Relaxed structures from a DFT study of Mg on Si's site at the 90° Shockley partial in Si (Fd-3m)

They can include metastable forms and reference structures, such as a clean host or a free molecule. Learned potentials proposed many of the starting structures, and made any amorphous part.

The defect in the dipole's cell (MgSi575, charge +2), relaxed in r2SCAN:
576
Lattice="18.8602 -18.9094 0.0129 21.0645 18.9094 -0.0214 0 0 15.3992" pbc="T T T"
Si 19.628 -16.152 0.031
Si 21.823 -15.358 0.027
Si 15.063 -12.986 0.023
Si 21.724 -13.002 0.017
Si 17.287 -12.2 0.023
Si 23.913 -12.185 0.011
Si 10.552 -9.845 0.02
Si 17.258 -9.831 0.015
Si 23.876 -9.848 0.004
Si 19.486 -9.054 0.011
Si 19.519 -6.69 0.008
Si 8.259 -5.879 0.014
Si 15.073 -5.887 0.005
Si 21.749 -5.909 0.001
Si 34.721 -3.563 0.036
Si 8.182 -3.507 0.004
Si 15.175 -3.521 0.003
Si 21.86 -3.547 0.001
Si 3.668 -2.759 0.03
Si 17.451 -2.751 0
Si 17.762 -0.402 0.009
Si 33.986 2.741 0.029
Si 7.34 2.786 0.005
Si 20.281 2.752 0
Si 13.755 2.893 0.012
Si 29.406 3.411 0.033
Si 22.532 3.543 -0.001
Si 15.964 3.605 0.001
Si 36.212 3.554 0.015
Si 29.387 5.823 0.028
Si 16.023 5.942 0.005
Si 22.631 5.904 0.001
Si 18.232 6.715 0
Si 24.875 6.676 0.004
Si 31.621 6.667 0.008
Si 24.899 9.046 0.004
Si 18.245 9.066 0.007
Si 13.843 9.826 0.018
Si 27.133 9.83 0.016
Si 20.455 9.853 0.001
Si 13.799 12.166 0.046
Si 20.411 12.212 0.005
Si 27.103 12.207 0.006
Si 15.979 12.99 0.015
Si 22.624 12.995 0.003
Si 22.518 15.356 0.007
Si 18.044 16.152 0.023
Si 30.486 -2.936 0.051
Si 3.332 -0.401 0.093
Si 36.54 -0.405 0.066
Si 1.065 0.394 0.051
Si 7.627 0.424 0.079
Si 34.246 0.369 0.083
Si 13.359 0.612 0.259
Si 11.142 0.613 1.253
Si 11.721 -3.419 1.808
Si 23.371 0.385 1.849
Si 10.583 2.862 1.759
Si 18.415 -12.985 1.946
Si 25.019 -12.97 1.924
Si 13.917 -12.219 1.95
Si 20.625 -12.203 1.941
Si 13.902 -9.833 1.936
Si 20.591 -9.845 1.934
Si 27.179 -9.835 1.903
Si 22.8 -9.055 1.932
Si 29.401 -9.116 1.923
Si 9.434 -9.03 1.948
Si 16.14 -9.046 1.942
Si 29.381 -6.797 1.922
Si 16.172 -6.671 1.941
Si 22.829 -6.703 1.928
Si 9.435 -6.627 1.935
Si 18.419 -5.9 1.934
Si 25.047 -5.937 1.916
Si 11.688 -5.816 1.873
Si 25.148 -3.585 1.916
Si 18.529 -3.536 1.935
Si 27.385 -2.866 1.922
Si 20.783 -2.75 1.921
Si 14.06 -2.696 1.906
Si 27.873 -0.54 1.899
Si 21.085 -0.4 1.903
Si 37.674 0.411 1.939
Si 23.654 2.738 1.905
Si 4.07 2.756 1.942
Si 16.981 2.758 1.93
Si 19.207 3.549 1.925
Si 25.952 3.481 1.898
Si 6.227 3.598 1.909
Si 12.719 3.725 1.916
Si 19.306 5.907 1.925
Si 26.009 5.863 1.913
Si 32.746 5.866 1.937
Si 12.738 6.033 1.925
Si 14.953 6.738 1.928
Si 21.53 6.698 1.923
Si 8.342 6.752 1.862
Si 28.274 9.032 1.938
Si 14.949 9.069 1.938
Si 21.557 9.061 1.927
Si 23.783 9.845 1.926
Si 17.146 9.859 1.928
Si 17.095 12.209 1.931
Si 23.751 12.212 1.929
Si 19.294 12.996 1.929
Si 25.976 13.008 1.931
Si 19.178 15.35 1.929
Si 21.373 16.145 1.927
Si 21.051 18.504 1.938
Si 16.309 -16.135 1.957
Si 18.517 -15.344 1.955
Si 31.558 -5.982 1.993
Si 31.473 -3.64 2.029
Si 4.824 -3.535 1.956
Si 33.615 -2.78 1.971
Si 7.051 -2.707 1.961
Si 33.011 -0.478 1.974
Si 14.54 -0.369 2.006
Si 4.467 0.409 2.011
Si 16.76 0.403 1.954
Si 30.534 2.628 2.015
Si 32.798 3.476 1.956
Si 28.267 6.629 1.955
Si 6.782 -0.343 2.113
Si 30.507 0.261 2.484
Si 11.239 -0.341 3.463
Si 26.667 0.357 3.722
Si 9.473 3.672 3.696
Si 26.087 -9.084 3.836
Si 26.09 -6.757 3.846
Si 12.794 -6.619 3.829
Si 21.75 -5.904 3.849
Si 21.864 -3.546 3.84
Si 24.099 -2.766 3.83
Si 10.658 -2.646 3.756
Si 24.402 -0.418 3.773
Si 36.58 -0.404 3.832
Si 34.292 0.385 3.786
Si 27.048 2.696 3.846
Si 13.695 2.782 3.823
Si 20.292 2.752 3.843
Si 22.546 3.538 3.828
Si 15.912 3.553 3.85
Si 22.642 5.904 3.839
Si 9.451 5.996 3.764
Si 18.213 6.694 3.847
Si 24.889 6.68 3.833
Si 11.646 6.76 3.849
Si 18.235 9.048 3.847
Si 24.916 9.059 3.843
Si 27.145 12.255 3.849
Si 22.502 15.345 3.849
Si 18.07 16.152 3.849
Si 19.637 -16.145 3.88
Si 21.829 -15.348 3.877
Si 15.073 -12.986 3.872
Si 21.728 -12.995 3.866
Si 17.295 -12.2 3.871
Si 23.924 -12.204 3.858
Si 23.886 -9.86 3.854
Si 10.55 -9.85 3.872
Si 17.265 -9.834 3.863
Si 19.49 -9.055 3.859
Si 12.779 -9.017 3.853
Si 19.525 -6.693 3.854
Si 28.307 -6.064 3.853
Si 15.057 -5.862 3.863
Si 8.32 -5.798 3.868
Si 28.328 -3.759 3.866
Si 34.756 -3.573 3.873
Si 15.133 -3.485 3.867
Si 8.306 -3.384 3.859
Si 3.643 -2.766 3.871
Si 17.428 -2.738 3.86
Si 3.317 -0.407 3.88
Si 17.742 -0.389 3.911
Si 1.08 0.403 3.861
Si 13.439 0.425 3.899
Si 20.017 0.398 3.855
Si 34.01 2.748 3.866
Si 7.296 2.886 3.859
Si 29.382 3.392 3.941
Si 36.23 3.559 3.861
Si 29.381 5.809 3.898
Si 16 5.907 3.851
Si 31.617 6.66 3.867
Si 11.637 9.08 3.853
Si 13.849 9.824 3.863
Si 20.445 9.842 3.85
Si 27.153 9.862 3.852
Si 13.817 12.155 3.88
Si 20.403 12.201 3.851
Si 15.994 12.983 3.858
Si 22.613 12.986 3.85
Si 30.455 -2.883 4.028
Si 7.698 0.596 4.127
Si 29.976 -0.637 4.637
Si 9.904 0.6 5.125
Si 27.732 -0.616 5.538
Si 10.451 2.842 5.629
Si 11.71 -3.427 5.741
Si 23.359 0.397 5.718
Si 8.357 6.736 5.713
Si 16.304 -16.143 5.81
Si 18.513 -15.351 5.808
Si 18.413 -12.99 5.799
Si 25.021 -12.953 5.797
Si 13.944 -12.191 5.795
Si 20.623 -12.207 5.793
Si 13.916 -9.816 5.777
Si 20.586 -9.849 5.787
Si 27.193 -9.841 5.756
Si 22.795 -9.063 5.777
Si 29.401 -9.08 5.79
Si 9.429 -9.034 5.795
Si 16.151 -9.038 5.785
Si 29.4 -6.759 5.798
Si 16.182 -6.67 5.778
Si 22.817 -6.715 5.776
Si 9.432 -6.635 5.791
Si 31.603 -6.01 5.834
Si 18.427 -5.9 5.777
Si 25.028 -5.949 5.768
Si 11.68 -5.823 5.766
Si 25.094 -3.611 5.769
Si 4.808 -3.549 5.786
Si 18.541 -3.54 5.771
Si 27.303 -2.899 5.76
Si 33.703 -2.782 5.811
Si 7.021 -2.708 5.775
Si 14.021 -2.692 5.815
Si 20.793 -2.747 5.764
Si 21.104 -0.399 5.759
Si 33.456 -0.413 5.795
Si 4.307 0.404 5.832
Si 16.606 0.408 5.836
Si 37.698 0.406 5.752
Si 23.629 2.75 5.757
Si 4.075 2.769 5.79
Si 16.97 2.752 5.775
Si 19.204 3.541 5.765
Si 25.905 3.517 5.751
Si 32.868 3.531 5.81
Si 6.236 3.621 5.803
Si 12.666 3.576 5.751
Si 12.709 5.92 5.758
Si 19.305 5.903 5.769
Si 25.988 5.887 5.765
Si 32.787 5.902 5.789
Si 14.92 6.695 5.775
Si 21.533 6.688 5.765
Si 28.243 6.658 5.791
Si 14.935 9.039 5.783
Si 28.263 9.049 5.78
Si 21.558 9.051 5.77
Si 17.14 9.827 5.771
Si 23.783 9.833 5.769
Si 17.105 12.175 5.768
Si 23.746 12.2 5.771
Si 19.296 12.99 5.776
Si 25.967 12.996 5.771
Si 19.19 15.349 5.774
Si 21.386 16.146 5.776
Si 21.096 18.512 5.77
Si 31.583 -3.687 5.89
Si 6.518 -0.375 5.89
Si 14.28 -0.333 5.942
Si 30.653 2.679 5.889
Si 31.285 0.384 6.242
Si 9.807 -0.375 7.316
Si 26.753 0.341 7.514
Si 10.406 -2.68 7.6
Si 24.449 -0.411 7.616
Si 9.467 3.664 7.588
Si 9.443 5.986 7.639
Si 19.641 -16.147 7.733
Si 21.832 -15.35 7.728
Si 15.071 -12.984 7.726
Si 21.736 -12.992 7.718
Si 17.293 -12.196 7.724
Si 23.923 -12.168 7.712
Si 10.549 -9.849 7.722
Si 17.261 -9.829 7.715
Si 23.897 -9.825 7.705
Si 12.785 -9.04 7.702
Si 19.486 -9.05 7.71
Si 26.106 -9.048 7.679
Si 12.815 -6.655 7.677
Si 19.518 -6.687 7.707
Si 26.126 -6.708 7.69
Si 8.255 -5.877 7.713
Si 15.071 -5.888 7.704
Si 21.745 -5.902 7.7
Si 28.339 -5.943 7.711
Si 28.387 -3.597 7.717
Si 34.803 -3.63 7.705
Si 8.178 -3.505 7.704
Si 15.174 -3.521 7.701
Si 21.853 -3.541 7.696
Si 3.669 -2.76 7.728
Si 17.45 -2.75 7.696
Si 24.085 -2.754 7.685
Si 17.765 -0.401 7.7
Si 36.728 -0.405 7.711
Si 20.011 0.4 7.672
Si 34.524 0.38 7.691
Si 27.034 2.698 7.653
Si 34.019 2.718 7.739
Si 7.338 2.784 7.705
Si 20.279 2.753 7.693
Si 13.758 2.89 7.71
Si 29.338 3.447 7.727
Si 22.53 3.541 7.686
Si 15.967 3.603 7.698
Si 36.229 3.559 7.724
Si 29.366 5.843 7.712
Si 16.026 5.94 7.698
Si 22.629 5.903 7.694
Si 11.65 6.727 7.677
Si 18.235 6.714 7.697
Si 24.872 6.675 7.694
Si 31.611 6.66 7.708
Si 11.646 9.048 7.683
Si 24.895 9.045 7.699
Si 18.248 9.064 7.7
Si 13.852 9.813 7.715
Si 20.458 9.848 7.698
Si 27.127 9.834 7.705
Si 13.828 12.145 7.744
Si 20.416 12.207 7.7
Si 27.098 12.21 7.701
Si 16.019 12.943 7.696
Si 22.627 12.992 7.7
Si 22.52 15.352 7.703
Si 18.101 16.137 7.709
Si 30.598 -2.858 7.842
Si 3.34 -0.401 7.795
Si 1.079 0.398 7.753
Si 7.62 0.422 7.782
Si 13.363 0.609 7.959
Si 31.157 -0.621 8.38
Si 11.145 0.61 8.951
Si 33.335 -0.603 9.442
Si 11.722 -3.417 9.508
Si 27.581 -0.438 9.537
Si 23.328 0.393 9.549
Si 10.585 2.859 9.458
Si 18.42 -12.984 9.646
Si 25.021 -12.968 9.622
Si 13.895 -12.244 9.646
Si 20.628 -12.199 9.64
Si 13.891 -9.851 9.633
Si 20.593 -9.842 9.632
Si 27.184 -9.833 9.599
Si 16.131 -9.056 9.64
Si 29.404 -9.111 9.615
Si 9.43 -9.026 9.645
Si 22.802 -9.048 9.629
Si 29.397 -6.792 9.618
Si 16.166 -6.679 9.64
Si 22.828 -6.696 9.623
Si 9.434 -6.624 9.633
Si 18.412 -5.903 9.632
Si 25.043 -5.92 9.611
Si 11.687 -5.814 9.571
Si 25.132 -3.567 9.609
Si 18.521 -3.538 9.633
Si 33.744 -2.897 9.647
Si 27.344 -2.797 9.632
Si 14.063 -2.695 9.606
Si 20.771 -2.749 9.618
Si 21.061 -0.397 9.602
Si 23.631 2.743 9.606
Si 4.07 2.756 9.644
Si 16.985 2.759 9.63
Si 32.731 3.395 9.644
Si 19.213 3.549 9.626
Si 25.919 3.495 9.599
Si 6.226 3.599 9.609
Si 12.722 3.72 9.615
Si 32.72 5.813 9.629
Si 19.307 5.909 9.626
Si 25.994 5.874 9.614
Si 12.743 6.026 9.623
Si 14.959 6.727 9.626
Si 21.534 6.695 9.624
Si 28.247 6.657 9.641
Si 8.343 6.753 9.558
Si 28.265 9.05 9.63
Si 14.96 9.055 9.634
Si 21.557 9.059 9.628
Si 17.156 9.847 9.629
Si 23.783 9.842 9.627
Si 17.114 12.193 9.635
Si 23.748 12.21 9.632
Si 19.307 12.988 9.63
Si 25.973 13.005 9.632
Si 19.198 15.34 9.634
Si 21.388 16.142 9.632
Si 16.324 -16.138 9.66
Si 18.527 -15.342 9.657
Si 31.592 -6.032 9.702
Si 4.819 -3.536 9.659
Si 7.047 -2.708 9.663
Si 14.549 -0.369 9.706
Si 4.456 0.407 9.722
Si 16.773 0.403 9.654
Si 37.714 0.411 9.656
Si 30.38 2.657 9.705
Si 21.078 18.502 9.651
Si 31.575 -3.709 9.762
Si 6.774 -0.345 9.817
Si 29.756 0.352 9.927
Si 11.244 -0.341 11.162
Si 34.265 0.346 11.448
Si 26.521 0.378 11.448
Si 9.473 3.669 11.394
Si 23.883 -9.861 11.55
Si 26.085 -9.084 11.528
Si 12.777 -9.018 11.549
Si 26.085 -6.756 11.533
Si 12.794 -6.619 11.526
Si 28.3 -6.056 11.532
Si 21.74 -5.908 11.545
Si 28.322 -3.746 11.531
Si 21.846 -3.55 11.538
Si 24.07 -2.765 11.528
Si 10.659 -2.645 11.456
Si 24.309 -0.408 11.507
Si 36.561 -0.413 11.521
Si 33.987 2.716 11.543
Si 13.698 2.782 11.523
Si 22.546 3.537 11.542
Si 36.21 3.542 11.548
Si 22.642 5.904 11.547
Si 9.451 5.993 11.459
Si 24.888 6.678 11.545
Si 11.647 6.754 11.542
Si 11.639 9.073 11.543
Si 24.915 9.058 11.549
Si 19.635 -16.148 11.586
Si 21.827 -15.35 11.579
Si 15.062 -12.999 11.565
Si 21.726 -12.997 11.566
Si 17.286 -12.208 11.566
Si 23.923 -12.205 11.556
Si 10.548 -9.852 11.564
Si 17.259 -9.842 11.56
Si 19.484 -9.06 11.556
Si 19.517 -6.698 11.551
Si 15.057 -5.862 11.563
Si 8.32 -5.798 11.568
Si 34.794 -3.608 11.604
Si 15.135 -3.485 11.568
Si 8.306 -3.384 11.559
Si 3.641 -2.768 11.579
Si 17.43 -2.738 11.562
Si 3.303 -0.409 11.598
Si 17.748 -0.388 11.62
Si 1.058 0.398 11.596
Si 13.444 0.425 11.599
Si 20.026 0.398 11.571
Si 26.997 2.71 11.557
Si 20.293 2.752 11.551
Si 7.296 2.884 11.558
Si 29.31 3.482 11.622
Si 15.916 3.552 11.552
Si 16.003 5.906 11.555
Si 29.352 5.864 11.59
Si 18.216 6.695 11.553
Si 31.609 6.656 11.555
Si 18.235 9.051 11.558
Si 13.86 9.793 11.563
Si 20.446 9.842 11.556
Si 27.152 9.861 11.557
Si 13.84 12.114 11.587
Si 20.402 12.202 11.562
Si 27.144 12.254 11.552
Si 16.012 12.957 11.569
Si 22.612 12.986 11.557
Si 22.498 15.345 11.563
Si 18.091 16.148 11.557
Si 30.458 -2.883 11.674
Si 7.699 0.595 11.828
Si 29.912 -0.612 12.077
Si 9.908 0.6 12.823
Si 27.714 -0.663 13.159
Si 10.452 2.844 13.328
Si 27.186 -9.848 13.448
Si 11.712 -3.427 13.44
Si 27.282 -2.944 13.444
Si 12.666 3.578 13.45
Si 8.356 6.73 13.408
Si 16.279 -16.152 13.506
Si 18.496 -15.362 13.506
Si 18.401 -13 13.496
Si 25.017 -12.956 13.494
Si 13.944 -12.188 13.488
Si 20.613 -12.217 13.491
Si 20.577 -9.858 13.484
Si 13.916 -9.813 13.473
Si 22.786 -9.075 13.473
Si 29.397 -9.094 13.475
Si 9.431 -9.036 13.492
Si 16.151 -9.039 13.483
Si 29.384 -6.775 13.475
Si 16.182 -6.67 13.478
Si 22.803 -6.727 13.47
Si 9.433 -6.636 13.489
Si 25.012 -5.968 13.457
Si 31.593 -6.036 13.507
Si 18.427 -5.901 13.477
Si 11.681 -5.824 13.465
Si 4.809 -3.551 13.49
Si 25.074 -3.631 13.45
Si 18.541 -3.541 13.475
Si 20.793 -2.751 13.472
Si 33.649 -2.791 13.492
Si 7.022 -2.708 13.477
Si 14.023 -2.691 13.516
Si 21.105 -0.402 13.493
Si 33.371 -0.425 13.465
Si 4.31 0.403 13.537
Si 16.607 0.409 13.542
Si 23.359 0.397 13.476
Si 37.591 0.386 13.497
Si 4.074 2.767 13.491
Si 16.97 2.752 13.48
Si 23.631 2.75 13.479
Si 30.629 2.755 13.487
Si 19.205 3.541 13.472
Si 25.909 3.513 13.483
Si 32.863 3.546 13.483
Si 6.236 3.619 13.502
Si 12.708 5.924 13.457
Si 19.305 5.903 13.475
Si 25.992 5.886 13.482
Si 32.788 5.915 13.479
Si 14.921 6.693 13.48
Si 21.533 6.689 13.471
Si 28.244 6.662 13.513
Si 14.935 9.036 13.495
Si 21.558 9.052 13.476
Si 28.264 9.051 13.491
Si 17.137 9.835 13.486
Si 23.784 9.834 13.475
Si 17.094 12.187 13.499
Si 23.747 12.201 13.476
Si 19.287 12.998 13.487
Si 25.969 12.994 13.476
Si 19.174 15.359 13.498
Si 21.373 16.149 13.491
Si 21.029 18.508 13.498
Si 31.532 -3.717 13.554
Si 6.521 -0.376 13.591
Si 14.281 -0.332 13.644
Si 31.241 0.492 13.578
Si 9.812 -0.374 15.012
Si 10.409 -2.68 15.299
Si 24.519 -0.444 15.345
Si 26.889 0.297 15.257
Si 9.468 3.667 15.286
Si 9.441 5.99 15.338
Si 26.083 -9.088 15.376
Si 12.789 -9.037 15.401
Si 26.078 -6.761 15.383
Si 12.817 -6.653 15.376
Si 28.286 -6.045 15.397
Si 28.337 -3.733 15.382
Si 24.104 -2.778 15.388
Mg 29.763 -0.488 15.354
Si 20.006 0.4 15.39
Si 27.092 2.675 15.364
Si 11.648 6.731 15.377
Si 11.638 9.056 15.382
